Relaxed structures: P-62m TaN(10-11) on I-43d Bi4Si3O12(100)

4 cells of TaN(10-11) on 1 of Bi4Si3O12(100), with [1-210] along [001]; the film is strained by −1.4% and −4.4% in the plane and +2.0% along its normal. The learned potential PET-MAD placed the film on the substrate, for up to three pairs of terminations. DFT then relaxed up to 6 Å on each side of the interface, with the rest of the substrate held and the rest of the film rigid, and the same atoms of each slab alone.

The interface (32 Bi, 60 N, 96 O, 24 Si and 60 Ta atoms), relaxed in r2SCAN+rVV10:
272
Lattice="10.2388 0 0 0 10.2388 0 0 0 48" pbc="T T F"
O 3.492 2.33 6.943
O 5.059 0.026 6.984
Si 4.612 1.431 7.645
O 4.052 5.006 8.091
O 1.182 4.825 8.208
Bi 3.845 8.925 8.211
O 5.817 2.278 8.399
Bi 1.823 2.095 8.457
O 9.797 1.547 8.843
Si 2.65 5.071 8.888
O 5.632 8.186 8.851
O 3.739 0.775 8.953
O 8.189 3.725 9.204
Bi 5.773 4.239 9.2
O 7.503 6.41 9.529
Bi 9.572 5.408 9.581
O 2.712 3.661 9.843
O 2.654 6.431 9.758
Si 9.009 2.445 9.88
Si 6.514 7.585 10.056
O 3.141 9.016 10.467
O 1.729 1.225 10.64
O 7.296 8.872 10.746
Bi 5.981 0.85 10.89
O 8.119 1.488 10.873
O 10.002 3.43 10.861
Bi 9.396 9.433 10.95
O 5.53 6.952 11.223
O 5.628 3.016 11.327
Si 2.539 0.011 11.351
O 9.674 7.285 11.386
Bi 3.343 6.974 11.685
Bi 1.866 3.362 11.856
O 1.183 5.471 11.988
O 3.84 4.78 12.117
O 3.794 0.629 12.22
O 1.363 9.544 12.273
Si 5.085 3.884 12.62
Si 0.015 6.396 12.623
O 6.462 0.614 13.002
O 8.897 9.624 13.002
O 6.337 4.734 13.231
O 9.021 5.505 13.231
Bi 8.508 3.389 13.446
Bi 6.85 6.85 13.446
O 4.505 2.945 13.834
O 0.614 7.294 13.834
Si 7.679 0 13.896
O 0.386 3.174 13.959
O 4.734 7.065 13.959
Bi 4.29 0.829 14.347
Bi 0.829 9.409 14.347
O 2.174 1.342 14.562
O 2.945 8.897 14.562
O 8.293 1.218 14.791
O 7.065 9.021 14.791
Si 1.28 2.56 15.176
Si 3.84 7.679 15.176
O 8.293 3.902 15.562
O 7.065 6.337 15.562
O 2.174 3.777 15.79
O 2.945 6.462 15.79
Bi 4.29 4.29 16.006
Bi 0.829 5.949 16.006
O 0.386 1.945 16.394
O 4.734 8.293 16.394
O 4.505 2.174 16.518
Si 7.679 5.119 16.456
O 0.614 8.065 16.518
Bi 8.508 1.73 16.907
Bi 6.85 8.508 16.907
O 6.337 0.386 17.122
O 9.021 9.853 17.122
O 6.462 4.505 17.35
O 8.897 5.734 17.35
Si 5.119 1.28 17.736
Si 0 8.959 17.736
O 3.777 4.505 18.121
O 1.342 5.734 18.121
O 3.902 0.386 18.35
O 1.218 9.853 18.35
Bi 1.73 1.73 18.565
Bi 3.389 8.508 18.565
O 5.734 2.174 18.953
Si 2.56 5.119 19.016
O 9.624 8.065 18.953
O 9.853 1.945 19.078
O 5.505 8.293 19.078
Bi 5.949 4.29 19.466
Bi 9.409 5.949 19.466
O 8.065 3.777 19.681
O 7.294 6.462 19.681
O 1.945 3.902 19.91
O 3.174 6.337 19.91
Si 8.959 2.56 20.296
Si 6.399 7.679 20.296
O 1.945 1.218 20.681
O 3.174 9.021 20.681
O 8.065 1.342 20.91
O 7.294 8.897 20.91
Bi 5.949 0.829 21.125
Bi 9.409 9.409 21.125
O 9.853 3.174 21.513
O 5.505 7.065 21.513
Si 2.56 0 21.575
O 5.734 2.945 21.638
O 9.624 7.294 21.638
Bi 1.73 3.389 22.026
Bi 3.389 6.85 22.026
O 3.902 4.734 22.241
O 1.218 5.505 22.241
O 1.351 9.56 22.41
O 3.743 0.582 22.527
Si 10.231 6.394 22.84
Si 5.125 3.845 22.894
O 6.358 0.45 23.237
O 8.915 9.754 23.205
Bi 8.416 3.43 23.618
O 6.324 4.717 23.553
O 9.113 5.483 23.603
O 0.241 2.894 24.026
O 4.477 2.907 24.035
O 0.651 7.293 24.045
Si 7.638 10.175 24.122
Bi 6.748 6.933 24.352
Bi 0.868 9.62 24.512
Bi 4.307 0.913 24.558
O 2.222 1.468 24.845
O 2.925 8.957 24.87
O 8.044 1.248 25.018
O 7.25 8.976 25.113
Si 1.104 2.546 25.36
O 4.937 7.358 25.372
O 8.422 3.744 25.976
O 1.594 3.958 25.971
Bi 0.659 6.074 25.954
Si 3.533 7.901 25.963
O 7.515 6.232 26.229
O 2.635 6.581 26.242
O 0.27 1.598 26.405
O 0.525 8.33 26.399
Bi 8.549 1.711 27.038
Si 7.903 4.898 27.026
O 3.789 8.769 27.389
Bi 3.232 3.819 27.835
Bi 6.192 8.486 27.807
Si 0.295 8.951 27.814
O 6.718 4.233 27.956
O 9.157 9.792 28.019
O 9.116 5.143 28.115
O 1.518 9.754 28.516
O 10.172 7.766 28.887
N 5.12 2.01 29.29
N 10.2 2.079 29.287
N 2.548 7.183 29.324
N 7.577 7.189 29.297
Ta 3.579 8.816 29.446
Ta 6.069 3.692 29.701
Ta 0.998 3.68 29.835
Ta 8.589 8.814 29.827
Ta 8.694 5.67 30.07
N 3.011 0.478 30.228
Ta 1.018 0.642 30.151
Ta 6.093 0.561 30.197
Ta 3.517 5.689 30.185
N 8.065 0.526 30.279
N 0.436 5.597 30.314
N 5.492 5.619 30.279
Ta 3.575 2.408 30.59
Ta 8.685 2.417 30.642
Ta 1.009 7.5 30.632
Ta 6.051 7.538 30.625
N 7.67 4.266 31.09
N 5.057 9.338 31.144
N 0.003 9.374 31.103
N 2.542 4.218 31.209
N 5.063 3.434 31.714
N 10.188 3.448 31.742
N 2.495 8.558 31.69
N 7.606 8.566 31.713
Ta 3.521 0.035 32.25
Ta 8.636 0.064 32.277
Ta 0.973 5.171 32.307
Ta 6.085 5.172 32.27
Ta 0.977 2.038 32.704
N 2.989 2.01 32.703
Ta 6.08 2.029 32.695
N 8.089 2.03 32.711
N 0.419 7.145 32.696
N 5.516 7.135 32.71
Ta 8.644 7.149 32.682
Ta 3.508 7.155 32.695
Ta 3.531 3.976 33.094
Ta 8.633 3.998 33.078
Ta 0.964 9.114 33.074
Ta 6.079 9.101 33.086
N 5.068 0.6 33.672
N 10.192 0.615 33.676
N 2.516 5.727 33.689
N 7.631 5.735 33.674
N 5.069 4.943 34.19
N 10.181 4.946 34.196
N 2.503 10.062 34.183
N 7.624 10.065 34.191
Ta 3.526 1.563 34.754
Ta 8.643 1.573 34.759
Ta 0.964 6.693 34.763
Ta 6.083 6.687 34.757
Ta 0.967 3.527 35.172
N 2.972 3.535 35.174
Ta 6.087 3.527 35.172
N 8.091 3.535 35.174
Ta 3.527 8.646 35.172
Ta 8.646 8.646 35.172
N 0.412 8.655 35.174
N 5.531 8.655 35.174
Ta 0.964 0.368 35.584
Ta 6.083 0.368 35.584
Ta 3.523 5.487 35.584
Ta 8.643 5.487 35.584
N 5.066 2.118 36.155
N 10.186 2.118 36.155
N 2.507 7.237 36.155
N 7.626 7.237 36.155
N 2.51 1.331 36.675
N 7.629 1.331 36.675
N 5.07 6.45 36.675
N 10.189 6.45 36.675
Ta 3.521 3.077 37.255
Ta 8.64 3.077 37.255
Ta 0.961 8.197 37.255
Ta 6.08 8.197 37.255
N 2.981 5.032 37.67
N 8.1 5.032 37.67
Ta 0.98 5.059 37.673
Ta 6.099 5.059 37.673
N 0.421 10.152 37.67
Ta 3.539 10.178 37.673
N 5.54 10.152 37.67
Ta 8.659 10.178 37.673
Ta 0.96 1.873 38.064
Ta 6.08 1.873 38.064
Ta 3.52 6.993 38.064
Ta 8.639 6.993 38.064
N 5.075 3.623 38.636
N 10.195 3.623 38.636
N 2.516 8.742 38.636
N 7.635 8.742 38.636
N 2.521 2.817 39.143
N 7.64 2.817 39.143
N 5.081 7.936 39.143
N 10.2 7.936 39.143
Ta 3.511 4.652 39.771
Ta 8.631 4.652 39.771
Ta 0.952 9.772 39.771
Ta 6.071 9.772 39.771
Ta 3.529 1.368 40.153
Ta 8.649 1.368 40.153
N 0.398 1.463 40.249
N 5.517 1.463 40.249
Ta 0.97 6.487 40.153
Ta 6.089 6.487 40.153
N 2.957 6.583 40.249
N 8.077 6.583 40.249
Ta 0.939 3.433 40.442
Ta 6.059 3.433 40.442
Ta 3.499 8.552 40.442
Ta 8.618 8.552 40.442
N 0.012 5.049 41.063
N 5.131 5.049 41.063
N 2.571 10.168 41.063
N 7.691 10.168 41.063

The strained slab of P-62m TaN(10-11) alone (60 N and 60 Ta atoms), relaxed in r2SCAN+rVV10:
120
Lattice="10.2388 0 0 0 10.2388 0 0 0 25.6" pbc="T T F"
N 0.039 1.894 6.924
N 5.158 1.894 6.924
N 2.598 7.014 6.924
N 7.718 7.014 6.924
Ta 0.982 3.498 7.507
Ta 6.101 3.498 7.507
Ta 3.542 8.617 7.507
Ta 8.661 8.617 7.507
N 3 0.371 7.8
N 8.119 0.371 7.8
N 0.44 5.49 7.8
N 5.559 5.491 7.8
Ta 1.005 0.451 7.855
Ta 6.124 0.451 7.856
Ta 3.565 5.57 7.856
Ta 8.684 5.57 7.856
Ta 3.553 2.314 8.191
Ta 8.672 2.314 8.19
Ta 0.993 7.434 8.19
Ta 6.112 7.434 8.191
N 2.56 4.123 8.854
N 7.679 4.123 8.854
N 0 9.243 8.854
N 5.119 9.243 8.854
N 5.11 3.322 9.334
N 10.229 3.322 9.334
N 2.55 8.441 9.334
N 7.67 8.441 9.334
Ta 1.011 5.073 9.905
Ta 6.13 5.073 9.905
Ta 3.571 10.192 9.905
Ta 8.69 10.192 9.905
Ta 1.024 1.912 10.316
N 3.031 1.915 10.316
Ta 6.143 1.912 10.316
N 8.15 1.915 10.316
N 0.471 7.035 10.316
Ta 3.583 7.032 10.317
N 5.59 7.035 10.316
Ta 8.703 7.032 10.316
Ta 3.571 3.869 10.722
Ta 8.69 3.869 10.722
Ta 1.011 8.989 10.722
Ta 6.13 8.989 10.722
N 0 0.494 11.308
N 5.12 0.494 11.308
N 2.56 5.613 11.308
N 7.679 5.613 11.308
N 5.116 4.835 11.818
N 10.236 4.835 11.818
N 2.557 9.954 11.818
N 7.676 9.954 11.818
Ta 3.576 1.461 12.387
Ta 8.695 1.461 12.387
Ta 1.016 6.58 12.387
Ta 6.136 6.58 12.387
Ta 1.02 3.418 12.803
N 3.024 3.427 12.805
Ta 6.139 3.418 12.803
N 8.144 3.427 12.805
N 0.465 8.546 12.805
Ta 3.58 8.538 12.803
N 5.584 8.546 12.805
Ta 8.699 8.538 12.803
Ta 1.016 0.259 13.214
Ta 6.136 0.259 13.214
Ta 3.576 5.379 13.214
Ta 8.695 5.379 13.214
N 0 2.009 13.785
N 5.119 2.009 13.785
N 2.559 7.129 13.785
N 7.679 7.129 13.785
N 2.563 1.223 14.306
N 7.682 1.223 14.306
N 0.003 6.342 14.306
N 5.122 6.342 14.306
Ta 3.573 2.969 14.886
Ta 8.693 2.969 14.886
Ta 1.013 8.088 14.886
Ta 6.133 8.088 14.886
N 3.033 4.924 15.301
N 8.153 4.924 15.301
Ta 1.032 4.95 15.304
Ta 6.152 4.95 15.304
N 0.474 10.043 15.301
N 5.593 10.043 15.301
Ta 3.592 10.07 15.304
Ta 8.711 10.07 15.304
Ta 1.013 1.765 15.694
Ta 6.132 1.765 15.694
Ta 3.572 6.884 15.694
Ta 8.692 6.884 15.694
N 0.009 3.514 16.267
N 5.128 3.514 16.267
N 2.568 8.634 16.267
N 7.688 8.634 16.267
N 2.574 2.708 16.773
N 7.693 2.708 16.773
N 0.014 7.828 16.773
N 5.133 7.828 16.773
Ta 3.564 4.544 17.401
Ta 8.683 4.544 17.401
Ta 1.004 9.663 17.401
Ta 6.123 9.663 17.401
Ta 3.582 1.26 17.784
Ta 8.701 1.26 17.784
Ta 1.022 6.379 17.784
Ta 6.142 6.379 17.784
N 0.45 1.355 17.88
N 5.57 1.355 17.88
N 3.01 6.474 17.88
N 8.129 6.474 17.88
Ta 0.992 3.325 18.072
Ta 6.111 3.325 18.072
Ta 3.551 8.444 18.072
Ta 8.671 8.444 18.072
N 0.064 4.94 18.694
N 5.184 4.94 18.694
N 2.624 10.06 18.694
N 7.743 10.06 18.694
